Relaxed crystal structures

AlGe5 (P63/mmc), relaxed in r2SCAN:
{"group": "P6_3/mmc", "cell": {"a": 4.148, "c": 18.818}, "sites": [["Al", "2c", "1/3", "2/3", 0.25], ["Ge", "2b", 0, 0, 0.25], ["Ge", "4e", 0, 0, 0.0671], ["Ge", "4f", "1/3", "2/3", 0.1091]]}

AlGe5 (Imm2), relaxed in r2SCAN:
{"group": "Imm2", "cell": {"a": 3.93, "b": 12.176, "c": 5.827}, "sites": [["Al", "2a", 0, 0, 0], ["Ge", "4d", 0, 0.3314, -0.0041], ["Ge", "2b", 0, 0.5, 0.225], ["Ge", "4d", 0, 0.1677, 0.2448]]}

AlGe5 (Pmma), relaxed in r2SCAN:
{"group": "Pmma", "cell": {"a": 4.01, "b": 4.006, "c": 97.609}, "sites": [["Al", "2e", 0.25, 0, 0.0103], ["Al", "2f", 0.75, 0.5, 0.0101], ["Al", "2e", 0.75, 0, 0.0301], ["Al", "2f", 0.25, 0.5, 0.0309], ["Al", "2e", 0.25, 0, 0.0519], ["Al", "2f", 0.75, 0.5, 0.0499], ["Ge", "2e", 0.75, 0, 0.0692], ["Ge", "2f", 0.75, 0.5, 0.0852], ["Ge", "2f", 0.25, 0.5, 0.0998], ["Ge", "2e", 0.25, 0, 0.1144], ["Ge", "2e", 0.75, 0, 0.129], ["Ge", "2f", 0.75, 0.5, 0.1436], ["Ge", "2f", 0.25, 0.5, 0.1581], ["Ge", "2e", 0.25, 0, 0.1727], ["Ge", "2e", 0.75, 0, 0.1872], ["Ge", "2f", 0.75, 0.5, 0.2018], ["Ge", "2f", 0.25, 0.5, 0.2163], ["Ge", "2e", 0.25, 0, 0.2309], ["Ge", "2e", 0.75, 0, 0.2454], ["Ge", "2f", 0.75, 0.5, 0.26], ["Ge", "2f", 0.25, 0.5, 0.2745], ["Ge", "2e", 0.25, 0, 0.2891], ["Ge", "2e", 0.75, 0, 0.3036], ["Ge", "2f", 0.75, 0.5, 0.3182], ["Ge", "2f", 0.25, 0.5, 0.3327], ["Ge", "2e", 0.25, 0, 0.3473], ["Ge", "2e", 0.75, 0, 0.3618], ["Ge", "2f", 0.75, 0.5, 0.3763], ["Ge", "2f", 0.25, 0.5, 0.3909], ["Ge", "2e", 0.25, 0, 0.4054], ["Ge", "2e", 0.75, 0, 0.42], ["Ge", "2f", 0.75, 0.5, 0.4345], ["Ge", "2f", 0.25, 0.5, 0.4491], ["Ge", "2e", 0.25, 0, 0.4636], ["Ge", "2e", 0.75, 0, 0.4782], ["Ge", "2f", 0.75, 0.5, 0.4927]]}

AlGe5 (Cmmm), relaxed in r2SCAN:
{"group": "Cmmm", "cell": {"a": 4.008, "b": 197.355, "c": 4.005}, "sites": [["Al", "2a", 0, 0, 0], ["Al", "2c", 0.5, 0, 0.5], ["Al", "4i", 0.5, 0.0101, 0], ["Al", "4j", 0, 0.0103, 0.5], ["Al", "4i", 0, 0.0203, 0], ["Al", "4j", 0.5, 0.0205, 0.5], ["Al", "4i", 0.5, 0.03, 0], ["Ge", "4i", 0, 0.0376, 0], ["Ge", "4j", 0, 0.0449, 0.5], ["Ge", "4j", 0.5, 0.0521, 0.5], ["Ge", "4i", 0.5, 0.0593, 0], ["Ge", "4i", 0, 0.0665, 0], ["Ge", "4j", 0, 0.0737, 0.5], ["Ge", "4j", 0.5, 0.0809, 0.5], ["Ge", "4i", 0.5, 0.0881, 0], ["Ge", "4i", 0, 0.0953, 0], ["Ge", "4j", 0, 0.1025, 0.5], ["Ge", "4j", 0.5, 0.1097, 0.5], ["Ge", "4i", 0.5, 0.1169, 0], ["Ge", "4i", 0, 0.1241, 0], ["Ge", "4j", 0, 0.1313, 0.5], ["Ge", "4j", 0.5, 0.1385, 0.5], ["Ge", "4i", 0.5, 0.1457, 0], ["Ge", "4i", 0, 0.1529, 0], ["Ge", "4j", 0, 0.1601, 0.5], ["Ge", "4j", 0.5, 0.1673, 0.5], ["Ge", "4i", 0.5, 0.1745, 0], ["Ge", "4i", 0, 0.1816, 0], ["Ge", "4j", 0, 0.1888, 0.5], ["Ge", "4j", 0.5, 0.196, 0.5], ["Ge", "4i", 0.5, 0.2032, 0], ["Ge", "4i", 0, 0.2104, 0], ["Ge", "4j", 0, 0.2176, 0.5], ["Ge", "4j", 0.5, 0.2248, 0.5], ["Ge", "4i", 0.5, 0.232, 0], ["Ge", "4i", 0, 0.2392, 0], ["Ge", "4j", 0, 0.2464, 0.5]]}

AlGe5 (P-1), relaxed in r2SCAN:
{"group": "P-1", "cell": {"a": 10.752, "b": 10.739, "c": 9.959, "alpha": 90.12, "beta": 107.91, "gamma": 94.19}, "sites": [["Al", "2i", 0.7721, 0.3095, 0.7149], ["Al", "2i", 0.5838, 0.434, 0.8206], ["Al", "2i", 0.8073, 0.5241, 0.5582], ["Al", "2i", 0.9409, 0.1731, 0.6055], ["Ge", "2i", 0.1077, 0.0421, 0.9936], ["Ge", "2i", 0.1473, 0.2602, 0.3395], ["Ge", "2i", 0.2089, 0.4783, 0.6963], ["Ge", "2i", 0.2385, 0.6971, 0.0302], ["Ge", "2i", 0.2872, 0.9158, 0.3891], ["Ge", "2i", 0.3217, 0.1286, 0.7369], ["Ge", "2i", 0.3675, 0.3468, 0.0843], ["Ge", "2i", 0.4142, 0.5688, 0.4315], ["Ge", "2i", 0.461, 0.7853, 0.7806], ["Ge", "2i", 0.5023, -0.0019, 0.1247], ["Ge", "2i", 0.5353, 0.2136, 0.468], ["Ge", "2i", 0.6282, 0.6573, 0.161], ["Ge", "2i", 0.6815, 0.8658, 0.5138], ["Ge", "2i", 0.7162, 0.0831, 0.8651], ["Ge", "2i", 0.7591, 0.303, 0.2181], ["Ge", "2i", 0.8439, 0.7451, 0.9035], ["Ge", "2i", 0.8923, 0.9619, 0.2527], ["Ge", "2i", 0.9857, 0.3883, 0.9583], ["Ge", "2i", 0.0086, 0.6038, 0.2945], ["Ge", "2i", 0.0675, 0.8251, 0.6465]]}

AlGe5 (C2/m), relaxed in r2SCAN:
{"group": "C2/m", "cell": {"a": 139.246, "b": 3.992, "c": 5.684, "beta": 88.91}, "sites": [["Al", "4i", 0.2253, 0, 0.8577], ["Al", "4i", 0.2241, 0, 0.3769], ["Al", "4i", 0.2348, 0.5, 0.129], ["Al", "4i", 0.2348, 0.5, 0.6212], ["Al", "4i", 0.2452, 0, 0.8754], ["Al", "4i", 0.2451, 0, 0.3732], ["Ge", "4i", 0.0072, 0, 0.1212], ["Ge", "4i", 0.0072, 0.5, 0.3719], ["Ge", "4i", 0.0216, 0, 0.8651], ["Ge", "4i", 0.0216, 0.5, 0.6143], ["Ge", "4i", 0.036, 0, 0.1074], ["Ge", "4i", 0.036, 0.5, 0.3582], ["Ge", "4i", 0.0505, 0, 0.8513], ["Ge", "4i", 0.0505, 0.5, 0.6006], ["Ge", "4i", 0.0649, 0, 0.0937], ["Ge", "4i", 0.0649, 0.5, 0.3445], ["Ge", "4i", 0.0793, 0, 0.8377], ["Ge", "4i", 0.0793, 0.5, 0.5869], ["Ge", "4i", 0.0937, 0, 0.0802], ["Ge", "4i", 0.0937, 0.5, 0.3309], ["Ge", "4i", 0.1081, 0, 0.8242], ["Ge", "4i", 0.1081, 0.5, 0.5734], ["Ge", "4i", 0.1225, 0, 0.0667], ["Ge", "4i", 0.1226, 0.5, 0.3175], ["Ge", "4i", 0.1369, 0, 0.8108], ["Ge", "4i", 0.137, 0.5, 0.5599], ["Ge", "4i", 0.1513, 0, 0.0534], ["Ge", "4i", 0.1515, 0.5, 0.3041], ["Ge", "4i", 0.1657, 0, 0.7973], ["Ge", "4i", 0.1659, 0.5, 0.5465], ["Ge", "4i", 0.1801, 0, 0.0407], ["Ge", "4i", 0.1804, 0.5, 0.2905], ["Ge", "4i", 0.1943, 0, 0.7811], ["Ge", "4i", 0.195, 0.5, 0.5323], ["Ge", "4i", 0.2086, 0, 0.0247], ["Ge", "4i", 0.2102, 0.5, 0.2997]]}

AlGe5 (R-3m), relaxed in r2SCAN:
{"group": "R-3m", "cell": {"a": 4.092, "c": 56.431}, "sites": [["Al", "6c", 0, 0, 0.3515], ["Ge", "6c", 0, 0, 0.6962], ["Ge", "6c", 0, 0, 0.7398], ["Ge", "6c", 0, 0, 0.087], ["Ge", "6c", 0, 0, 0.1307], ["Ge", "6c", 0, 0, 0.4781]]}

AlGe5 (Pmm2), relaxed in r2SCAN:
{"group": "Pmm2", "cell": {"a": 4.007, "b": 4.009, "c": 106.204}, "sites": [["Al", "1c", 0.5, 0, 0.0009], ["Al", "1b", 0, 0.5, 0.9991], ["Al", "1a", 0, 0, 0.0192], ["Al", "1d", 0.5, 0.5, 0.0184], ["Al", "1c", 0.5, 0, 0.0376], ["Al", "1b", 0, 0.5, 0.0376], ["Al", "1a", 0, 0, 0.0564], ["Al", "1d", 0.5, 0.5, 0.0563], ["Al", "1c", 0.5, 0, 0.0749], ["Al", "1b", 0, 0.5, 0.0754], ["Al", "1a", 0, 0, 0.0941], ["Al", "1d", 0.5, 0.5, 0.0944], ["Al", "1c", 0.5, 0, 0.112], ["Ge", "1a", 0, 0, 0.126], ["Ge", "1b", 0, 0.5, 0.1395], ["Ge", "1d", 0.5, 0.5, 0.153], ["Ge", "1c", 0.5, 0, 0.1663], ["Ge", "1a", 0, 0, 0.1797], ["Ge", "1b", 0, 0.5, 0.1931], ["Ge", "1d", 0.5, 0.5, 0.2065], ["Ge", "1c", 0.5, 0, 0.2198], ["Ge", "1a", 0, 0, 0.2332], ["Ge", "1b", 0, 0.5, 0.2466], ["Ge", "1d", 0.5, 0.5, 0.26], ["Ge", "1c", 0.5, 0, 0.2733], ["Ge", "1a", 0, 0, 0.2867], ["Ge", "1b", 0, 0.5, 0.3001], ["Ge", "1d", 0.5, 0.5, 0.3134], ["Ge", "1c", 0.5, 0, 0.3268], ["Ge", "1a", 0, 0, 0.3402], ["Ge", "1b", 0, 0.5, 0.3535], ["Ge", "1d", 0.5, 0.5, 0.3669], ["Ge", "1c", 0.5, 0, 0.3803], ["Ge", "1a", 0, 0, 0.3936], ["Ge", "1b", 0, 0.5, 0.407], ["Ge", "1d", 0.5, 0.5, 0.4204], ["Ge", "1c", 0.5, 0, 0.4337], ["Ge", "1a", 0, 0, 0.4471], ["Ge", "1b", 0, 0.5, 0.4605], ["Ge", "1d", 0.5, 0.5, 0.4738], ["Ge", "1c", 0.5, 0, 0.4872], ["Ge", "1a", 0, 0, 0.5005], ["Ge", "1b", 0, 0.5, 0.5139], ["Ge", "1d", 0.5, 0.5, 0.5273], ["Ge", "1c", 0.5, 0, 0.5406], ["Ge", "1a", 0, 0, 0.554], ["Ge", "1b", 0, 0.5, 0.5674], ["Ge", "1d", 0.5, 0.5, 0.5807], ["Ge", "1c", 0.5, 0, 0.5941], ["Ge", "1a", 0, 0, 0.6075], ["Ge", "1b", 0, 0.5, 0.6208], ["Ge", "1d", 0.5, 0.5, 0.6342], ["Ge", "1c", 0.5, 0, 0.6475], ["Ge", "1a", 0, 0, 0.6609], ["Ge", "1b", 0, 0.5, 0.6743], ["Ge", "1d", 0.5, 0.5, 0.6876], ["Ge", "1c", 0.5, 0, 0.701], ["Ge", "1a", 0, 0, 0.7144], ["Ge", "1b", 0, 0.5, 0.7277], ["Ge", "1d", 0.5, 0.5, 0.7411], ["Ge", "1c", 0.5, 0, 0.7544], ["Ge", "1a", 0, 0, 0.7678], ["Ge", "1b", 0, 0.5, 0.7812], ["Ge", "1d", 0.5, 0.5, 0.7945], ["Ge", "1c", 0.5, 0, 0.8079], ["Ge", "1a", 0, 0, 0.8213], ["Ge", "1b", 0, 0.5, 0.8346], ["Ge", "1d", 0.5, 0.5, 0.848], ["Ge", "1c", 0.5, 0, 0.8614], ["Ge", "1a", 0, 0, 0.8747], ["Ge", "1b", 0, 0.5, 0.8881], ["Ge", "1d", 0.5, 0.5, 0.9015], ["Ge", "1c", 0.5, 0, 0.9148], ["Ge", "1a", 0, 0, 0.9282], ["Ge", "1b", 0, 0.5, 0.9416], ["Ge", "1d", 0.5, 0.5, 0.955], ["Ge", "1c", 0.5, 0, 0.9685], ["Ge", "1a", 0, 0, 0.9832]]}

AlGe5 (Pmma), no spin, relaxed in r2SCAN:
{"group": "Pmma", "cell": {"a": 4.023, "b": 3.976, "c": 32.853}, "sites": [["Al", "2e", 0.25, 0, 0.0351], ["Al", "2f", 0.75, 0.5, 0.0259], ["Ge", "2e", 0.75, 0, 0.0849], ["Ge", "2f", 0.75, 0.5, 0.1319], ["Ge", "2f", 0.25, 0.5, 0.175], ["Ge", "2e", 0.25, 0, 0.2186], ["Ge", "2e", 0.75, 0, 0.2617], ["Ge", "2f", 0.75, 0.5, 0.3053], ["Ge", "2f", 0.25, 0.5, 0.3483], ["Ge", "2e", 0.25, 0, 0.3919], ["Ge", "2e", 0.75, 0, 0.4349], ["Ge", "2f", 0.75, 0.5, 0.4785]]}

AlGe5 (Cmcm), relaxed in r2SCAN:
{"group": "Cmcm", "cell": {"a": 4.024, "b": 131.682, "c": 4.006}, "sites": [["Al", "4c", 0, 0.21, 0.25], ["Al", "4c", 0, 0.2348, 0.25], ["Al", "4c", 0, 0.2654, 0.25], ["Al", "4c", 0, 0.7491, 0.25], ["Ge", "4c", 0, 0.0377, 0.25], ["Ge", "4c", 0, 0.0808, 0.25], ["Ge", "4c", 0, 0.1239, 0.25], ["Ge", "4c", 0, 0.167, 0.25], ["Ge", "4c", 0, 0.3113, 0.25], ["Ge", "4c", 0, 0.3546, 0.25], ["Ge", "4c", 0, 0.3977, 0.25], ["Ge", "4c", 0, 0.4408, 0.25], ["Ge", "4c", 0, 0.4839, 0.25], ["Ge", "4c", 0, 0.5269, 0.25], ["Ge", "4c", 0, 0.57, 0.25], ["Ge", "4c", 0, 0.6131, 0.25], ["Ge", "4c", 0, 0.6562, 0.25], ["Ge", "4c", 0, 0.6994, 0.25], ["Ge", "4c", 0, 0.778, 0.25], ["Ge", "4c", 0, 0.8222, 0.25], ["Ge", "4c", 0, 0.8653, 0.25], ["Ge", "4c", 0, 0.9084, 0.25], ["Ge", "4c", 0, 0.9515, 0.25], ["Ge", "4c", 0, 0.9946, 0.25]]}

AlGe5 (Cmcm), no spin, relaxed in r2SCAN:
{"group": "Cmcm", "cell": {"a": 4.018, "b": 196.491, "c": 4.008}, "sites": [["Al", "4c", 0, 0.287, 0.25], ["Al", "4c", 0, 0.2703, 0.25], ["Al", "4c", 0, 0.2297, 0.25], ["Al", "4c", 0, 0.7605, 0.25], ["Al", "4c", 0, 0.7402, 0.25], ["Al", "4c", 0, 0.25, 0.25], ["Ge", "4c", 0, 0.9964, 0.25], ["Ge", "4c", 0, 0.9675, 0.25], ["Ge", "4c", 0, 0.9386, 0.25], ["Ge", "4c", 0, 0.9098, 0.25], ["Ge", "4c", 0, 0.8809, 0.25], ["Ge", "4c", 0, 0.852, 0.25], ["Ge", "4c", 0, 0.8231, 0.25], ["Ge", "4c", 0, 0.7942, 0.25], ["Ge", "4c", 0, 0.4892, 0.25], ["Ge", "4c", 0, 0.4603, 0.25], ["Ge", "4c", 0, 0.4314, 0.25], ["Ge", "4c", 0, 0.4025, 0.25], ["Ge", "4c", 0, 0.3737, 0.25], ["Ge", "4c", 0, 0.3448, 0.25], ["Ge", "4c", 0, 0.3159, 0.25], ["Ge", "4c", 0, 0.5181, 0.25], ["Ge", "4c", 0, 0.5469, 0.25], ["Ge", "4c", 0, 0.5758, 0.25], ["Ge", "4c", 0, 0.6047, 0.25], ["Ge", "4c", 0, 0.6336, 0.25], ["Ge", "4c", 0, 0.6625, 0.25], ["Ge", "4c", 0, 0.6913, 0.25], ["Ge", "4c", 0, 0.7211, 0.25], ["Ge", "4c", 0, 0.0253, 0.25], ["Ge", "4c", 0, 0.0541, 0.25], ["Ge", "4c", 0, 0.083, 0.25], ["Ge", "4c", 0, 0.1119, 0.25], ["Ge", "4c", 0, 0.1408, 0.25], ["Ge", "4c", 0, 0.1697, 0.25], ["Ge", "4c", 0, 0.1987, 0.25]]}
